Relaxed structures from a DFT study of O on Bi's site in free-standing monolayer BiOCl

They can include metastable forms and reference structures, such as a clean host or a free molecule. Learned potentials proposed many of the starting structures, and made any amorphous part.

A slab (Bi49Cl50O51, charge -1), relaxed in HSE06:
150
Lattice="19.2772 0 0 0 19.2772 0 0 0 21" pbc="T T F"
Cl 19.172 0.107 7.773
Cl 0.106 3.909 7.755
Cl 15.341 3.937 7.848
Cl 3.889 15.387 7.782
Cl 15.367 19.171 7.755
Cl 3.859 3.83 7.87
Cl 7.697 3.823 7.887
Cl 11.527 3.867 7.875
Cl 0.011 7.737 7.875
Cl 3.867 7.714 7.871
Cl 7.706 7.701 7.879
Cl 11.544 7.732 7.873
Cl 15.409 7.75 7.875
Cl 3.861 11.532 7.866
Cl 0.009 11.556 7.881
Cl 7.721 11.555 7.874
Cl 11.575 11.57 7.879
Cl 15.454 11.579 7.888
Cl 0.075 15.434 7.855
Cl 7.745 15.414 7.866
Cl 11.562 15.409 7.872
Cl 15.446 15.419 7.87
Cl 3.843 19.199 7.855
Cl 7.721 19.267 7.882
Cl 11.54 19.267 7.876
Bi 2.111 17.166 9.062
Bi 1.781 2.008 9.212
Bi 17.27 17.495 9.213
Bi 5.732 1.893 9.317
Bi 9.62 1.918 9.293
Bi 17.364 1.914 9.261
Bi 13.485 1.952 9.307
Bi 1.912 5.791 9.289
Bi 5.751 5.751 9.301
Bi 9.626 5.78 9.288
Bi 13.489 5.788 9.275
Bi 17.324 5.793 9.306
Bi 1.932 9.614 9.298
Bi 5.785 9.618 9.289
Bi 9.637 9.641 9.287
Bi 13.497 9.651 9.288
Bi 17.359 9.657 9.293
Bi 1.929 13.431 9.302
Bi 5.802 13.476 9.305
Bi 9.659 13.492 9.29
Bi 13.527 13.527 9.301
Bi 17.385 13.546 9.317
Bi 5.847 17.349 9.301
Bi 9.663 17.345 9.298
Bi 13.488 17.365 9.29
O 17.155 0.043 10.363
O 19.235 2.123 10.363
O 13.508 0.002 10.532
O 3.779 1.826 10.537
O 7.697 1.904 10.549
O 11.569 1.93 10.548
O 5.757 3.804 10.536
O 9.619 3.847 10.548
O 1.952 3.856 10.504
O 13.449 3.883 10.525
O 3.855 5.793 10.543
O 11.54 5.799 10.545
O 15.394 5.828 10.525
O 19.275 5.769 10.531
O 5.791 7.7 10.544
O 9.623 7.711 10.539
O 13.478 7.737 10.545
O 17.347 7.708 10.547
O 3.865 9.63 10.546
O 7.714 9.634 10.549
O 11.566 9.654 10.539
O 15.43 9.658 10.548
O 9.643 11.563 10.549
O 17.373 11.58 10.549
O 3.865 13.45 10.52
O 11.577 13.486 10.544
O 15.473 13.52 10.536
O 1.955 15.416 10.472
O 5.827 15.412 10.521
O 9.647 15.412 10.546
O 13.485 15.422 10.543
O 17.451 15.498 10.537
O 3.86 17.32 10.471
O 15.421 17.326 10.506
O 0.167 17.508 10.459
O 1.768 19.108 10.458
O 9.648 0.001 10.557
O 15.372 1.988 10.558
O 17.289 3.905 10.557
O 7.692 5.758 10.552
O 1.925 7.708 10.555
O -0.001 9.629 10.556
O 1.927 11.543 10.557
O 5.798 11.554 10.55
O 13.519 11.585 10.552
O 0.032 13.498 10.576
O 7.723 13.478 10.55
O 7.734 17.35 10.557
O 11.569 17.352 10.556
O 5.778 19.244 10.576
O 0.538 18.738 11.05
Bi 11.602 0.008 11.803
Bi 15.533 0.056 11.781
Bi 19.222 3.745 11.78
Bi 3.776 3.783 11.814
Bi 7.693 3.847 11.787
Bi 11.561 3.868 11.8
Bi 15.424 3.854 11.825
Bi 3.858 7.674 11.81
Bi 7.703 7.702 11.802
Bi 11.562 7.715 11.794
Bi 15.409 7.717 11.8
Bi 19.268 7.676 11.802
Bi 0.005 11.548 11.815
Bi 3.878 11.553 11.797
Bi 7.726 11.551 11.811
Bi 11.575 11.574 11.802
Bi 15.43 11.585 11.787
Bi 3.836 15.443 11.808
Bi 7.725 15.4 11.797
Bi 11.604 15.419 11.81
Bi 0.026 15.458 11.847
Bi 15.497 15.502 11.815
Bi 3.817 19.255 11.846
Bi 7.729 19.272 11.815
Cl 2.012 1.972 13.148
Cl 5.7 1.828 13.208
Cl 9.624 1.923 13.214
Cl 13.451 1.963 13.215
Cl 17.226 2.052 13.166
Cl 1.971 5.775 13.195
Cl 5.782 5.775 13.208
Cl 9.611 5.777 13.21
Cl 13.441 5.836 13.215
Cl 17.315 5.826 13.215
Cl 1.927 9.631 13.217
Cl 5.799 9.632 13.218
Cl 9.635 9.641 13.218
Cl 13.5 9.664 13.21
Cl 17.354 9.652 13.214
Cl 1.939 13.521 13.189
Cl 5.801 13.475 13.209
Cl 9.645 13.477 13.219
Cl 13.501 13.493 13.208
Cl 17.447 13.573 13.209
Cl 2.123 17.151 13.245
Cl 5.754 17.334 13.188
Cl 9.645 17.349 13.218
Cl 13.501 17.306 13.195
Cl 17.304 17.263 13.151

A slab (Bi49Cl50O51, net moment 3 μB), relaxed in HSE06:
150
Lattice="19.2772 0 0 0 19.2772 0 0 0 21" pbc="T T F"
Cl 0.256 3.842 7.66
Cl 0.256 15.436 7.659
Cl 15.32 0 7.791
Cl 15.372 3.904 7.844
Cl 15.424 7.721 7.847
Cl 15.424 11.556 7.848
Cl 15.371 15.373 7.844
Cl 0.035 -0.001 7.909
Cl 7.689 0 7.935
Cl 11.544 0 7.882
Cl 3.868 3.808 7.863
Cl 7.698 3.812 7.896
Cl 11.533 3.861 7.863
Cl 0.02 7.738 7.854
Cl 3.87 7.733 7.854
Cl 7.711 7.699 7.871
Cl 11.535 7.71 7.853
Cl 0.02 11.54 7.854
Cl 3.869 11.545 7.854
Cl 7.711 11.579 7.871
Cl 11.535 11.567 7.853
Cl 11.533 15.416 7.864
Cl 3.867 15.47 7.864
Cl 7.698 15.465 7.896
Cl 3.854 0 7.981
Bi 1.837 2.209 9.117
Bi 1.834 17.069 9.117
Bi 13.492 5.77 9.242
Bi 13.491 13.507 9.243
Bi 9.632 1.928 9.274
Bi 13.515 1.923 9.254
Bi 17.373 1.873 9.275
Bi 5.786 5.777 9.308
Bi 9.64 5.784 9.26
Bi 17.313 5.803 9.28
Bi 1.951 5.889 9.285
Bi 1.932 9.639 9.274
Bi 5.791 9.639 9.285
Bi 9.632 9.639 9.256
Bi 13.479 9.639 9.252
Bi 17.352 9.639 9.257
Bi 1.95 13.39 9.287
Bi 5.785 13.502 9.309
Bi 9.639 13.494 9.261
Bi 17.313 13.473 9.28
Bi 9.632 17.35 9.274
Bi 13.514 17.354 9.255
Bi 17.371 17.403 9.275
Bi 5.737 1.913 9.351
Bi 5.736 17.365 9.352
O 0.016 2.176 10.321
O 0.012 17.1 10.32
O 17.222 -0.001 10.387
O 9.666 0 10.549
O 13.528 0 10.518
O 11.578 1.93 10.528
O 15.417 1.957 10.525
O 5.793 3.836 10.542
O 1.993 3.919 10.483
O 9.634 3.855 10.535
O 13.474 3.876 10.504
O 17.299 3.9 10.521
O 0.012 5.784 10.495
O 7.708 5.771 10.543
O 11.553 5.785 10.513
O 15.409 5.823 10.491
O 3.868 5.854 10.518
O 1.923 7.739 10.54
O 5.821 7.72 10.536
O 9.633 7.705 10.516
O 13.474 7.723 10.512
O 17.338 7.706 10.509
O 3.877 9.639 10.518
O 7.72 9.638 10.535
O 11.55 9.639 10.508
O 15.419 9.638 10.502
O 19.262 9.639 10.519
O 1.923 11.539 10.541
O 5.82 11.557 10.536
O 9.633 11.573 10.516
O 13.474 11.554 10.512
O 17.338 11.571 10.509
O 3.867 13.424 10.518
O 0.011 13.493 10.495
O 7.708 13.507 10.543
O 11.552 13.491 10.514
O 15.409 13.454 10.491
O 1.992 15.359 10.484
O 5.793 15.442 10.542
O 9.634 15.423 10.535
O 13.474 15.401 10.504
O 17.297 15.376 10.521
O 11.578 17.348 10.528
O 15.416 17.32 10.525
O 3.807 1.855 10.628
O 7.722 1.906 10.571
O 3.808 17.424 10.628
O 7.722 17.372 10.571
O 5.803 0 10.67
O 1.291 19.273 11.331
Bi 15.543 0 11.75
Bi 7.839 0 11.831
Bi 11.643 0 11.781
Bi 3.782 3.805 11.848
Bi 15.438 3.839 11.794
Bi 19.227 3.795 11.759
Bi 7.72 3.868 11.781
Bi 11.587 3.851 11.766
Bi 3.878 7.705 11.809
Bi 7.721 7.717 11.799
Bi 11.562 7.709 11.769
Bi 15.399 7.713 11.767
Bi 19.266 7.704 11.79
Bi 3.879 11.574 11.81
Bi 7.721 11.561 11.801
Bi 11.562 11.569 11.768
Bi 15.399 11.564 11.768
Bi 19.266 11.574 11.79
Bi 7.719 15.409 11.781
Bi 11.586 15.426 11.768
Bi 15.436 15.437 11.794
Bi 3.78 15.475 11.85
Bi 19.225 15.482 11.76
Bi 4.074 0.001 11.99
O 0.41 -0.001 12.125
Cl 17.277 2.061 13.117
Cl 17.275 17.215 13.118
Cl 9.663 1.926 13.206
Cl 13.479 1.959 13.172
Cl 5.805 5.826 13.195
Cl 9.638 5.785 13.181
Cl 13.465 5.825 13.168
Cl 17.325 5.822 13.165
Cl 1.965 5.857 13.154
Cl 1.897 9.638 13.175
Cl 5.83 9.638 13.202
Cl 9.642 9.638 13.185
Cl 13.482 9.638 13.169
Cl 17.342 9.638 13.16
Cl 1.965 13.42 13.154
Cl 5.806 13.451 13.195
Cl 9.638 13.492 13.182
Cl 13.465 13.451 13.169
Cl 17.324 13.454 13.166
Cl 13.479 17.318 13.173
Cl 9.663 17.352 13.206
Cl 5.744 1.861 13.279
Cl 2.076 2.276 13.339
Cl 2.076 17.002 13.341
Cl 5.744 17.417 13.28

A slab (Bi49Cl50O51, charge -2, net moment 1 μB), relaxed in HSE06:
150
Lattice="19.2772 0 0 0 19.2772 0 0 0 21" pbc="T T F"
Cl 19.178 0.098 7.75
Cl 0.085 3.928 7.74
Cl 15.35 19.191 7.74
Cl 3.861 3.834 7.848
Cl 15.341 3.936 7.825
Cl 3.862 11.539 7.845
Cl 0.075 15.441 7.83
Cl 3.88 15.396 7.764
Cl 7.737 15.415 7.845
Cl 15.443 15.416 7.848
Cl 3.836 19.2 7.829
Cl 7.698 3.826 7.864
Cl 11.525 3.867 7.852
Cl 0.01 7.738 7.853
Cl 3.868 7.718 7.85
Cl 7.705 7.705 7.856
Cl 11.542 7.734 7.85
Cl 15.41 7.751 7.852
Cl 0.012 11.557 7.861
Cl 7.716 11.561 7.853
Cl 11.572 11.572 7.856
Cl 15.45 11.578 7.864
Cl 11.559 15.41 7.85
Cl 7.719 19.265 7.861
Cl 11.539 19.267 7.853
Bi 2.109 17.17 9.061
Bi 17.363 1.916 9.25
Bi 1.788 1.994 9.211
Bi 17.285 17.491 9.211
Bi 5.731 1.892 9.312
Bi 9.624 1.918 9.286
Bi 13.491 1.947 9.295
Bi 5.752 5.748 9.292
Bi 1.912 5.785 9.281
Bi 9.627 5.778 9.28
Bi 13.491 5.787 9.269
Bi 17.331 5.787 9.295
Bi 1.929 9.613 9.29
Bi 5.785 9.615 9.282
Bi 9.639 9.638 9.28
Bi 13.5 9.651 9.28
Bi 17.359 9.655 9.286
Bi 1.932 13.43 9.296
Bi 5.807 13.471 9.297
Bi 9.663 13.493 9.282
Bi 13.531 13.526 9.292
Bi 17.387 13.547 9.312
Bi 5.848 17.347 9.296
Bi 9.666 17.349 9.29
Bi 13.494 17.365 9.281
O 17.159 0.043 10.35
O 19.235 2.119 10.35
O 9.648 -0.001 10.547
O 13.51 0.003 10.523
O 3.779 1.826 10.529
O 7.697 1.904 10.54
O 11.568 1.929 10.538
O 15.377 1.988 10.547
O 5.758 3.806 10.526
O 9.62 3.847 10.538
O 1.95 3.853 10.497
O 13.452 3.882 10.516
O 17.29 3.901 10.547
O 3.854 5.789 10.533
O 7.693 5.76 10.543
O 11.541 5.798 10.535
O 15.395 5.825 10.516
O 19.275 5.768 10.523
O 1.925 7.706 10.545
O 5.789 7.7 10.534
O 9.624 7.711 10.53
O 13.479 7.736 10.535
O 17.348 7.709 10.539
O 0.001 9.629 10.547
O 3.865 9.629 10.537
O 7.712 9.634 10.54
O 11.566 9.653 10.53
O 15.43 9.657 10.538
O 1.928 11.544 10.547
O 5.797 11.556 10.54
O 9.643 11.565 10.54
O 13.518 11.584 10.543
O 17.374 11.58 10.54
O 3.863 13.456 10.514
O 7.722 13.48 10.54
O 11.578 13.489 10.534
O 15.472 13.519 10.526
O 1.952 15.419 10.468
O 5.822 15.415 10.514
O 9.648 15.413 10.537
O 13.489 15.424 10.533
O 17.451 15.498 10.529
O 3.858 17.325 10.468
O 7.733 17.349 10.547
O 15.425 17.328 10.497
O 11.571 17.352 10.545
O 0.162 17.514 10.46
O 1.764 19.116 10.458
O 0.033 13.499 10.57
O 5.777 19.244 10.57
O 0.539 18.738 11.06
Bi 11.607 0.009 11.79
Bi 15.541 0.052 11.768
Bi 19.227 3.737 11.768
Bi 3.777 3.782 11.801
Bi 7.691 3.845 11.776
Bi 11.562 3.866 11.786
Bi 15.422 3.856 11.81
Bi 3.856 7.673 11.796
Bi 7.704 7.699 11.789
Bi 11.563 7.715 11.782
Bi 15.411 7.716 11.786
Bi 19.268 7.671 11.79
Bi 0.005 11.548 11.804
Bi 3.878 11.548 11.786
Bi 7.729 11.549 11.798
Bi 11.579 11.574 11.789
Bi 15.433 11.587 11.776
Bi 3.847 15.432 11.796
Bi 7.731 15.4 11.786
Bi 11.607 15.421 11.796
Bi 0.037 15.457 11.836
Bi 15.499 15.501 11.801
Bi 3.822 19.245 11.836
Bi 7.73 19.273 11.803
Cl 5.709 1.838 13.213
Cl 9.624 1.922 13.22
Cl 2.009 1.982 13.159
Cl 13.451 1.96 13.22
Cl 17.227 2.05 13.173
Cl 1.967 5.776 13.2
Cl 5.784 5.775 13.213
Cl 9.611 5.779 13.215
Cl 13.442 5.835 13.22
Cl 17.317 5.826 13.22
Cl 1.932 9.634 13.224
Cl 5.796 9.636 13.222
Cl 9.633 9.643 13.222
Cl 13.497 9.665 13.215
Cl 17.355 9.652 13.22
Cl 1.934 13.521 13.195
Cl 5.796 13.481 13.216
Cl 9.641 13.481 13.222
Cl 13.501 13.493 13.213
Cl 17.437 13.566 13.213
Cl 5.755 17.34 13.195
Cl 9.643 17.345 13.224
Cl 13.5 17.311 13.2
Cl 17.295 17.268 13.159
Cl 2.125 17.149 13.26

A slab (Bi49Cl50O51, charge -2, net moment 1 μB), relaxed in HSE06:
150
Lattice="19.2772 0 0 0 19.2772 0 0 0 21" pbc="T T F"
Cl 15.295 0.005 7.74
Cl 0.218 3.847 7.686
Cl 0.115 15.33 7.696
Cl 11.539 0.003 7.842
Cl 3.86 3.827 7.837
Cl 7.716 3.838 7.841
Cl 11.544 3.865 7.826
Cl 15.376 3.906 7.814
Cl 0.02 7.731 7.829
Cl 3.86 7.732 7.819
Cl 7.715 7.708 7.824
Cl 11.55 7.712 7.814
Cl 15.431 7.718 7.82
Cl 0.017 11.537 7.833
Cl 3.863 11.55 7.824
Cl 15.422 11.54 7.817
Cl 7.719 11.565 7.825
Cl 11.547 11.552 7.813
Cl 3.901 15.412 7.84
Cl 7.723 15.439 7.843
Cl 11.536 15.416 7.825
Cl 15.358 15.356 7.807
Cl 19.262 19.259 7.833
Cl 7.709 0.008 7.871
Cl 3.865 19.275 7.916
Bi 1.866 2.138 9.186
Bi 13.503 5.768 9.244
Bi 9.637 9.64 9.246
Bi 13.49 9.637 9.249
Bi 13.496 13.503 9.243
Bi 1.838 17.224 9.218
Bi 17.371 17.387 9.248
Bi 5.756 1.918 9.32
Bi 9.64 1.923 9.268
Bi 13.526 1.919 9.258
Bi 17.393 1.86 9.27
Bi 5.787 5.783 9.29
Bi 9.643 5.782 9.253
Bi 17.336 5.786 9.289
Bi 1.946 5.856 9.282
Bi 5.79 9.647 9.265
Bi 17.358 9.643 9.258
Bi 1.929 9.654 9.27
Bi 1.933 13.471 9.273
Bi 5.773 13.512 9.283
Bi 9.636 13.497 9.254
Bi 17.338 13.499 9.269
Bi 5.741 17.362 9.315
Bi 9.633 17.354 9.269
Bi 13.513 17.355 9.257
O 0.012 2.152 10.334
O 19.251 17.083 10.301
O 17.198 19.264 10.35
O 9.653 0.002 10.532
O 13.52 0 10.505
O 7.723 1.916 10.542
O 11.576 1.927 10.517
O 15.415 1.962 10.521
O 1.995 3.9 10.5
O 5.811 3.857 10.516
O 9.637 3.856 10.513
O 13.478 3.874 10.498
O 17.312 3.893 10.533
O 0.013 5.777 10.508
O 7.717 5.787 10.522
O 11.558 5.79 10.504
O 15.416 5.817 10.491
O 3.874 5.852 10.508
O 1.925 7.736 10.532
O 5.813 7.724 10.52
O 9.638 7.71 10.501
O 13.485 7.721 10.507
O 17.352 7.702 10.509
O 3.869 9.644 10.508
O 7.724 9.64 10.513
O 11.557 9.634 10.496
O 15.424 9.636 10.499
O 19.269 9.641 10.521
O 13.478 11.547 10.504
O 1.923 11.557 10.528
O 5.809 11.559 10.521
O 9.637 11.564 10.5
O 17.35 11.572 10.508
O 3.873 13.446 10.511
O 0.004 13.506 10.504
O 7.72 13.496 10.525
O 11.553 13.483 10.508
O 15.399 13.452 10.488
O 1.987 15.396 10.514
O 5.809 15.426 10.519
O 9.636 15.425 10.513
O 13.467 15.4 10.493
O 17.285 15.371 10.526
O 15.4 17.307 10.521
O 7.721 17.366 10.544
O 11.573 17.353 10.517
O 5.782 0.006 10.6
O 3.845 1.909 10.587
O 3.857 17.377 10.577
O 1.87 19.147 10.683
O 0.883 19.275 11.54
Bi 15.556 19.265 11.743
Bi 7.766 -0.001 11.801
Bi 11.623 0.001 11.767
Bi 3.818 3.822 11.844
Bi 15.442 3.828 11.79
Bi 19.238 3.763 11.765
Bi 7.715 3.861 11.767
Bi 11.585 3.853 11.759
Bi 3.875 7.712 11.783
Bi 7.724 7.72 11.776
Bi 11.566 7.708 11.757
Bi 15.409 7.71 11.761
Bi 19.274 7.696 11.78
Bi 3.869 11.584 11.778
Bi 7.719 11.566 11.775
Bi 11.564 11.567 11.757
Bi 15.409 11.57 11.756
Bi 19.272 11.584 11.774
Bi 7.71 15.419 11.768
Bi 11.579 15.422 11.76
Bi 15.429 15.435 11.788
Bi 3.807 15.472 11.836
Bi 19.228 15.508 11.757
Bi 3.911 0.015 11.876
Cl 17.271 2.055 13.144
Cl 17.249 17.214 13.147
Cl 5.8 1.942 13.235
Cl 9.654 1.93 13.208
Cl 13.468 1.962 13.194
Cl 5.822 5.832 13.211
Cl 9.644 5.794 13.197
Cl 13.465 5.827 13.193
Cl 17.33 5.824 13.196
Cl 1.978 5.854 13.182
Cl 1.91 9.643 13.196
Cl 5.822 9.64 13.209
Cl 9.645 9.635 13.201
Cl 13.484 9.632 13.191
Cl 17.349 9.635 13.185
Cl 1.973 13.438 13.184
Cl 13.454 13.443 13.195
Cl 17.315 13.447 13.195
Cl 5.823 13.452 13.21
Cl 9.643 13.484 13.199
Cl 13.459 17.317 13.195
Cl 5.8 17.352 13.239
Cl 9.653 17.355 13.209
Cl 2.139 2.219 13.314
Cl 2.092 17.101 13.286

A slab (Bi49Cl50O51, charge -2, net moment 1 μB), relaxed in HSE06:
150
Lattice="19.2772 0 0 0 19.2772 0 0 0 21" pbc="T T F"
Cl 0.115 3.94 7.695
Cl 0.211 15.434 7.687
Cl 15.288 19.272 7.743
Cl 19.258 0.019 7.834
Cl 7.716 3.838 7.844
Cl 3.896 3.861 7.841
Cl 11.529 3.862 7.827
Cl 15.352 3.918 7.807
Cl 0.009 7.736 7.832
Cl 3.854 7.726 7.823
Cl 7.712 7.713 7.825
Cl 11.542 7.723 7.814
Cl 15.415 7.734 7.818
Cl 0.011 11.547 7.829
Cl 3.852 11.546 7.819
Cl 7.709 11.568 7.825
Cl 11.545 11.564 7.815
Cl 15.424 11.558 7.821
Cl 7.711 15.44 7.842
Cl 11.537 15.411 7.828
Cl 15.368 15.371 7.816
Cl 3.854 15.451 7.839
Cl 11.531 19.274 7.843
Cl 3.859 0.003 7.918
Cl 7.704 19.269 7.873
Bi 1.827 2.054 9.215
Bi 13.488 5.773 9.244
Bi 9.628 9.637 9.246
Bi 13.481 9.64 9.249
Bi 13.493 13.509 9.246
Bi 1.854 17.141 9.187
Bi 5.732 1.918 9.315
Bi 9.625 1.92 9.271
Bi 13.504 1.921 9.26
Bi 17.361 1.888 9.25
Bi 1.926 5.808 9.273
Bi 5.766 5.766 9.282
Bi 9.628 5.779 9.255
Bi 17.33 5.778 9.271
Bi 1.922 9.624 9.27
Bi 5.783 9.632 9.265
Bi 17.35 9.635 9.258
Bi 1.939 13.422 9.283
Bi 5.777 13.495 9.291
Bi 9.633 13.496 9.254
Bi 17.328 13.49 9.29
Bi 5.746 17.36 9.322
Bi 9.63 17.353 9.271
Bi 13.519 17.358 9.26
Bi 17.383 17.414 9.273
O 19.244 2.194 10.302
O 0.002 17.124 10.337
O 17.191 0.011 10.353
O 13.511 0 10.507
O 7.714 1.91 10.547
O 11.565 1.924 10.519
O 15.393 1.968 10.523
O 1.981 3.881 10.514
O 5.803 3.852 10.518
O 9.628 3.853 10.515
O 13.46 3.876 10.494
O 17.278 3.904 10.527
O 3.866 5.831 10.51
O 7.713 5.782 10.525
O 11.546 5.793 10.508
O 15.392 5.824 10.489
O 19.274 5.769 10.504
O 1.915 7.72 10.528
O 5.801 7.719 10.522
O 9.63 7.713 10.501
O 13.471 7.729 10.505
O 17.343 7.704 10.508
O 3.86 9.633 10.508
O 7.717 9.637 10.513
O 11.55 9.642 10.496
O 15.417 9.64 10.499
O 19.261 9.635 10.521
O 1.917 11.542 10.532
O 5.804 11.552 10.521
O 9.63 11.566 10.502
O 13.478 11.556 10.507
O 17.344 11.575 10.509
O 3.866 13.425 10.509
O 0.004 13.5 10.51
O 7.709 13.49 10.523
O 11.551 13.486 10.505
O 15.408 13.459 10.492
O 1.986 15.378 10.502
O 5.804 15.42 10.518
O 9.63 15.42 10.515
O 13.47 15.403 10.499
O 17.303 15.384 10.535
O 11.568 17.349 10.52
O 15.407 17.313 10.523
O 7.716 17.361 10.545
O 9.645 19.275 10.534
O 3.852 1.901 10.579
O 3.838 17.368 10.59
O 5.774 19.27 10.603
O 1.864 0.128 10.683
O 0.875 0.004 11.539
Bi 15.55 0.012 11.747
Bi 7.758 0.002 11.803
Bi 3.798 3.809 11.835
Bi 15.422 3.842 11.789
Bi 19.222 3.771 11.757
Bi 7.702 3.859 11.769
Bi 11.572 3.854 11.761
Bi 3.863 7.695 11.778
Bi 7.711 7.711 11.775
Bi 11.555 7.711 11.757
Bi 15.401 7.707 11.757
Bi 19.265 7.694 11.774
Bi 3.867 11.566 11.784
Bi 7.716 11.558 11.777
Bi 11.558 11.569 11.758
Bi 15.4 11.567 11.762
Bi 19.267 11.582 11.781
Bi 7.705 15.416 11.769
Bi 11.576 15.425 11.761
Bi 15.433 15.448 11.792
Bi 3.808 15.46 11.846
Bi 19.229 15.514 11.767
Bi 11.616 19.275 11.77
Bi 3.905 19.268 11.876
Cl 17.243 2.057 13.143
Cl 5.794 1.923 13.241
Cl 9.646 1.924 13.21
Cl 13.451 1.96 13.196
Cl 1.963 5.836 13.183
Cl 5.817 5.826 13.211
Cl 9.636 5.795 13.199
Cl 13.449 5.832 13.195
Cl 17.307 5.826 13.195
Cl 1.902 9.632 13.196
Cl 5.813 9.636 13.209
Cl 9.64 9.64 13.201
Cl 13.477 9.643 13.191
Cl 17.341 9.638 13.185
Cl 1.968 13.421 13.184
Cl 5.814 13.444 13.212
Cl 13.458 13.447 13.194
Cl 9.638 13.479 13.198
Cl 17.321 13.451 13.198
Cl 17.258 17.219 13.15
Cl 5.794 17.331 13.239
Cl 9.648 17.346 13.21
Cl 13.458 17.314 13.196
Cl 2.089 2.181 13.289
Cl 2.125 17.057 13.313

A slab (Bi49Cl50O51, charge +2, net moment 1 μB), relaxed in rev-vdW-DF2:
150
Lattice="19.3842 0 0 0 19.3842 0 0 0 21" pbc="T T F"
Cl 0.166 3.876 7.7
Cl 3.87 15.513 7.702
Cl 15.508 19.219 7.701
Cl 3.88 3.844 7.818
Cl 7.743 3.864 7.836
Cl 11.604 3.886 7.829
Cl 15.467 3.917 7.815
Cl 0.027 7.764 7.818
Cl 3.906 7.778 7.833
Cl 11.595 7.789 7.834
Cl 15.498 7.779 7.829
Cl 0.035 11.637 7.821
Cl 15.52 11.64 7.835
Cl 3.879 11.653 7.85
Cl 7.703 11.681 7.841
Cl 0.099 15.533 7.829
Cl 7.731 15.505 7.85
Cl 11.607 15.477 7.833
Cl 15.54 15.505 7.818
Cl 0.048 19.336 7.822
Cl 3.851 19.285 7.83
Cl 7.747 19.349 7.821
Cl 11.62 19.357 7.818
Cl 7.734 7.782 7.854
Cl 11.603 11.65 7.853
Bi 2.12 17.264 8.851
Bi 1.837 2.106 9.12
Bi 17.279 17.547 9.121
Bi 9.712 1.95 9.202
Bi 17.485 1.899 9.221
Bi 5.816 1.97 9.222
Bi 13.588 1.957 9.221
Bi 1.933 5.848 9.207
Bi 5.812 5.809 9.223
Bi 9.703 5.818 9.202
Bi 13.577 5.807 9.191
Bi 17.427 5.796 9.221
Bi 1.929 9.631 9.203
Bi 5.808 9.661 9.233
Bi 9.705 9.679 9.217
Bi 13.567 9.682 9.201
Bi 17.435 9.672 9.202
Bi 1.878 13.454 9.173
Bi 5.898 13.487 9.191
Bi 9.724 13.576 9.233
Bi 13.575 13.572 9.223
Bi 17.415 13.568 9.221
Bi 5.931 17.508 9.173
Bi 9.753 17.456 9.203
Bi 13.538 17.451 9.208
O 0.009 2.071 10.343
O 17.314 19.375 10.344
O 1.966 15.508 10.41
O 3.876 17.418 10.409
O 5.845 0.001 10.511
O 9.73 -0.001 10.482
O 3.851 1.862 10.497
O 7.763 1.939 10.485
O 11.648 1.942 10.486
O 15.5 1.967 10.492
O 5.809 3.848 10.492
O 1.98 3.896 10.458
O 9.694 3.877 10.49
O 13.55 3.887 10.473
O 17.418 3.885 10.492
O 0.004 5.786 10.476
O 3.889 5.828 10.495
O 7.752 5.805 10.505
O 11.619 5.829 10.49
O 15.498 5.834 10.473
O 1.945 7.743 10.508
O 17.442 7.736 10.485
O 5.829 7.751 10.508
O 9.676 7.763 10.496
O 13.555 7.765 10.49
O 0 9.654 10.481
O 3.876 9.678 10.517
O 7.746 9.713 10.521
O 11.622 9.708 10.496
O 15.508 9.69 10.489
O 1.944 11.595 10.487
O 9.671 11.638 10.521
O 13.58 11.632 10.504
O 17.445 11.621 10.484
O 5.793 11.658 10.528
O 0 13.539 10.51
O 3.851 13.601 10.482
O 7.726 13.591 10.528
O 11.634 13.555 10.507
O 15.537 13.575 10.492
O 5.784 15.533 10.481
O 9.706 15.508 10.517
O 13.556 15.495 10.495
O 17.523 15.534 10.497
O 7.789 17.44 10.487
O 11.641 17.439 10.508
O 15.488 17.404 10.458
O 0.201 17.609 10.515
O 1.773 19.181 10.517
O 13.599 19.38 10.477
O 0.614 18.768 11.106
Bi 3.868 15.518 11.487
Bi 7.847 0.009 11.786
Bi 11.71 0.021 11.773
Bi 15.656 0.03 11.771
Bi 19.353 3.73 11.77
Bi 3.824 3.862 11.794
Bi 7.779 3.885 11.759
Bi 11.653 3.887 11.777
Bi 15.526 3.858 11.798
Bi 3.883 7.703 11.808
Bi 7.762 7.734 11.797
Bi 11.64 7.744 11.776
Bi 15.497 7.731 11.777
Bi 19.363 7.675 11.772
Bi 3.837 11.543 11.797
Bi 19.375 11.538 11.786
Bi 7.799 11.586 11.779
Bi 11.651 11.623 11.797
Bi 15.499 11.606 11.758
Bi 7.842 15.548 11.797
Bi 11.682 15.502 11.808
Bi 15.524 15.559 11.794
Bi 4.047 0.104 11.882
Bi 19.283 15.337 11.881
Cl 2.061 1.971 13.104
Cl 13.546 1.956 13.142
Cl 17.363 2.022 13.1
Cl 1.987 5.807 13.141
Cl 17.429 5.837 13.142
Cl 13.534 5.85 13.148
Cl 1.827 13.502 13.104
Cl 17.413 17.324 13.104
Cl 13.576 17.398 13.141
Cl 5.88 17.555 13.103
Cl 5.749 1.822 13.201
Cl 9.689 1.928 13.153
Cl 5.821 5.816 13.159
Cl 9.67 5.819 13.151
Cl 1.956 9.716 13.162
Cl 5.784 9.745 13.18
Cl 9.651 9.733 13.169
Cl 13.565 9.714 13.151
Cl 17.456 9.694 13.152
Cl 9.639 13.6 13.18
Cl 13.569 13.562 13.159
Cl 17.561 13.635 13.2
Cl 9.668 17.427 13.162
Cl 5.252 14.131 13.256
Cl 2.584 16.797 13.3
